Relaxed surfaces of Ti5VC5 (C2/m)

Miller indices refer to the conventional cell with roughly a = 9.6 Å, b = 4.3 Å, c = 6.1 Å, beta = 108.6°. A slab's termination, or an adsorbate's site, needn't be the most stable one. Unless it was free, the lattice is the bulk crystal's, which may come from another functional.

A (010) slab (20 C, 20 Ti and 4 V atoms), relaxed in r2SCAN:
44
Lattice="6.0801 0 0 -3.0341 9.0732 0 0 0 21.127" pbc="T T F"
C -1.517 4.537 7.23
Ti 0 0 7.287
C 1.539 1.502 7.278
C 4.546 1.477 7.337
C -1.5 7.596 7.337
C 1.507 7.571 7.278
Ti -0.065 2.927 7.436
Ti 3.12 2.944 7.396
Ti -0.074 6.129 7.396
Ti 3.111 6.146 7.436
V 3.04 0 7.572
C 3.04 0 9.495
Ti 1.571 1.607 9.509
Ti 4.515 1.555 9.521
C -0.013 3.016 9.469
C 3.058 3.044 9.464
V -1.517 4.537 9.538
Ti 1.523 4.537 9.49
C -0.012 6.029 9.464
C 3.059 6.057 9.469
Ti -1.469 7.518 9.521
Ti 1.475 7.466 9.509
Ti 0 0 11.637
V 3.04 0 11.589
Ti -0.048 2.93 11.618
Ti 3.088 2.981 11.606
C -1.517 4.537 11.632
Ti -0.042 6.092 11.606
Ti 3.094 6.144 11.618
C 1.536 1.52 11.658
C 4.545 1.492 11.663
C -1.499 7.581 11.663
C 1.51 7.553 11.658
V -1.517 4.537 13.555
Ti 1.588 1.609 13.691
Ti 4.483 1.592 13.731
Ti -1.437 7.481 13.731
Ti 1.458 7.464 13.691
C -0.016 3.035 13.849
C 3.057 3.06 13.79
Ti 1.523 4.537 13.84
C -0.011 6.014 13.79
C 3.062 6.038 13.849
C 3.04 0 13.897

A (010) slab with H added as an adsorbate (20 C, 1 H, 20 Ti and 4 V atoms), relaxed in r2SCAN with the first 22 atoms held:
45
Lattice="6.0801 0 0 -3.0341 9.0732 0 0 0 21.127" pbc="T T F"
Ti 0 0 6.037
C 1.539 1.502 6.028
C -1.517 4.537 5.98
C 1.507 7.571 6.028
C 4.546 1.477 6.087
Ti 3.12 2.944 6.146
Ti -0.074 6.129 6.146
C -1.5 7.596 6.087
Ti -0.065 2.927 6.186
Ti 3.111 6.146 6.186
V 3.04 0 6.322
C 3.04 0 8.245
C -0.013 3.016 8.219
C 3.058 3.044 8.214
Ti 1.523 4.537 8.24
C -0.012 6.029 8.214
C 3.059 6.057 8.219
Ti 1.571 1.607 8.259
Ti 4.515 1.555 8.271
V -1.517 4.537 8.288
Ti -1.469 7.518 8.271
Ti 1.475 7.466 8.259
V 3.04 0 10.327
Ti 0 0 10.371
C 1.537 1.523 10.405
C 4.543 1.495 10.406
Ti -0.049 2.932 10.365
Ti 3.09 2.983 10.35
C -1.517 4.537 10.381
Ti -0.044 6.09 10.35
Ti 3.095 6.141 10.365
C -1.496 7.578 10.406
C 1.509 7.55 10.405
V -1.517 4.536 12.309
H 0 0 12.387
Ti 1.6 1.624 12.435
Ti 1.447 7.449 12.435
Ti 4.473 1.604 12.467
C 3.058 3.065 12.543
C -0.012 6.008 12.543
Ti -1.426 7.469 12.467
C -0.015 3.025 12.607
Ti 1.523 4.537 12.573
C 3.062 6.048 12.607
C 3.04 0 12.667

A (010) slab with S added as an adsorbate (20 C, 1 S, 20 Ti and 4 V atoms), relaxed in r2SCAN with the first 22 atoms held:
45
Lattice="6.0801 0 0 -3.0341 9.0732 0 0 0 21.127" pbc="T T F"
Ti 0 0 6.037
C 1.539 1.502 6.028
C -1.517 4.537 5.98
C 1.507 7.571 6.028
C 4.546 1.477 6.087
Ti 3.12 2.944 6.146
Ti -0.074 6.129 6.146
C -1.5 7.596 6.087
Ti -0.065 2.927 6.186
Ti 3.111 6.146 6.186
V 3.04 0 6.322
C 3.04 0 8.245
C -0.013 3.016 8.219
C 3.058 3.044 8.214
Ti 1.523 4.537 8.24
C -0.012 6.029 8.214
C 3.059 6.057 8.219
Ti 1.571 1.607 8.259
Ti 4.515 1.555 8.271
V -1.517 4.537 8.288
Ti -1.469 7.518 8.271
Ti 1.475 7.466 8.259
Ti 3.089 2.983 10.344
Ti -0.043 6.09 10.344
Ti 0 0 10.377
V 3.04 0 10.378
C 1.53 1.521 10.425
C 4.55 1.498 10.424
Ti -0.046 2.937 10.362
C -1.517 4.537 10.37
Ti 3.092 6.136 10.362
C -1.504 7.576 10.424
C 1.516 7.552 10.425
V -1.517 4.537 12.294
C 3.04 0 12.521
Ti 1.597 1.626 12.458
Ti 4.483 1.611 12.485
C -0.02 3.111 12.544
C 3.066 5.962 12.544
Ti 1.449 7.448 12.458
Ti -1.437 7.463 12.485
C 3.057 3.069 12.56
Ti 1.523 4.536 12.572
C -0.012 6.005 12.56
S 0 0 13.276

A (201) slab (20 C, 20 Ti and 4 V atoms), relaxed in r2SCAN with the first 18 atoms held:
44
Lattice="4.2847 0 0 -2.1423 8.8537 0 0 0 26.6574" pbc="T T F"
C 2.142 5.708 10.97
Ti 0 5.816 11.032
Ti 2.142 7.839 11.444
C 0 7.808 11.511
C 0 1.022 12.023
V 2.142 1.022 12.023
C 2.142 3.089 12.535
Ti 0 3.058 12.603
Ti 2.142 5.082 13.014
C 0 5.189 13.077
Ti 0 7.265 13.581
C 2.142 0.487 14.085
Ti 0 0.594 14.148
C 0 2.587 14.627
Ti 2.142 2.618 14.559
V 0 4.654 15.139
C 2.142 4.654 15.139
C 0 6.722 15.65
Ti 0 0.135 7.441
C 0 2.047 7.73
Ti 2.142 2.192 8.013
Ti 0 4.227 8.377
C 2.142 4.201 8.39
C 0 6.212 8.84
V 2.142 6.107 9.07
C 2.142 8.294 9.344
Ti 0 8.233 9.429
C 2.142 1.579 9.945
Ti 0 1.452 9.96
Ti 2.142 3.607 10.498
Ti 2.142 6.671 15.678
Ti 0 8.725 16.073
C 2.142 8.844 16.195
Ti 0 2.087 16.662
C 0 4.135 17.325
Ti 2.142 4.289 17.374
Ti 0 6.323 17.689
C 2.142 6.311 17.74
V 2.142 8.364 18.035
C 0 8.281 18.238
C 0 1.405 18.76
Ti 2.142 1.393 18.799
Ti 0 3.349 19.2
C 2.142 3.37 19.286

A (40-1) slab (25 C, 25 Ti and 5 V atoms), relaxed in r2SCAN with the first 22 atoms held:
55
Lattice="4.2847 0 0 2.1423 11.5642 0 0 0 26.2572" pbc="T T F"
Ti 2.142 9.878 10.941
C 4.285 9.95 10.926
V 2.142 3.175 11.339
C 4.285 3.175 11.339
Ti 4.285 8.037 11.737
C 2.142 7.964 11.752
C 2.142 1.193 12.12
Ti 4.285 1.206 12.245
Ti 2.142 5.971 12.531
Ti 4.285 10.737 12.818
C 2.142 10.75 12.942
Ti 4.285 3.906 13.326
C 2.142 3.979 13.311
V 2.142 8.768 13.724
C 4.285 8.768 13.724
C 4.285 1.992 14.137
Ti 2.142 2.065 14.122
C 2.142 6.786 14.506
Ti 4.285 6.799 14.63
Ti 0 0 14.916
Ti 2.142 4.765 15.203
C 4.285 4.778 15.327
C 4.285 1.354 7.41
Ti 2.142 1.348 7.518
Ti 4.285 6.31 7.899
Ti 2.142 11.012 8.133
C 4.285 11.025 8.172
C 4.285 4.464 8.46
Ti 2.142 4.38 8.697
C 2.142 9.118 8.908
V 4.285 9.26 9.11
Ti 4.285 2.474 9.216
C 2.142 2.375 9.293
C 4.285 7.195 9.67
Ti 2.142 7.209 9.82
Ti 2.142 0.411 10.18
Ti 4.285 5.161 10.533
C 2.142 5.149 10.564
Ti 4.285 9.526 15.654
C 2.142 9.581 15.677
C 2.142 2.779 16.12
V 4.285 2.758 16.07
Ti 2.142 7.636 16.53
C 4.285 7.574 16.568
C 4.285 0.819 17.007
Ti 2.142 0.839 17.107
Ti 4.285 5.517 17.199
Ti 2.142 10.333 17.572
C 4.285 10.288 17.717
Ti 2.142 3.573 18.006
C 4.285 3.712 18.162
V 4.285 8.532 18.275
C 2.142 8.428 18.47
Ti 4.285 1.822 18.838
C 2.142 1.816 18.895

A (001) slab (10 C, 10 Ti and 2 V atoms), relaxed in r2SCAN with the first 7 atoms held:
22
Lattice="4.2847 0 0 -2.1423 4.7854 0 0 0 25.2596" pbc="T T F"
Ti 0 1.895 11.118
C 2.142 1.915 11.189
Ti 2.142 0.091 12.123
C 2.142 4.754 12.146
Ti 2.142 2.85 13.114
Ti 0 0.824 14.105
C 2.142 0.947 14.082
Ti 2.142 4.642 7.505
C 2.142 2.856 8.189
Ti 0 2.866 8.46
C 0 0.935 9.22
Ti 2.142 0.96 9.312
C 0 3.803 10.239
V 2.142 3.831 10.335
C 2.142 3.777 15.033
Ti 0 3.797 15.068
V 2.142 1.871 16.047
C 0 1.876 16.061
C 0 4.717 16.937
Ti 2.142 4.69 16.867
Ti 0 2.942 17.784
C 2.142 2.907 17.856
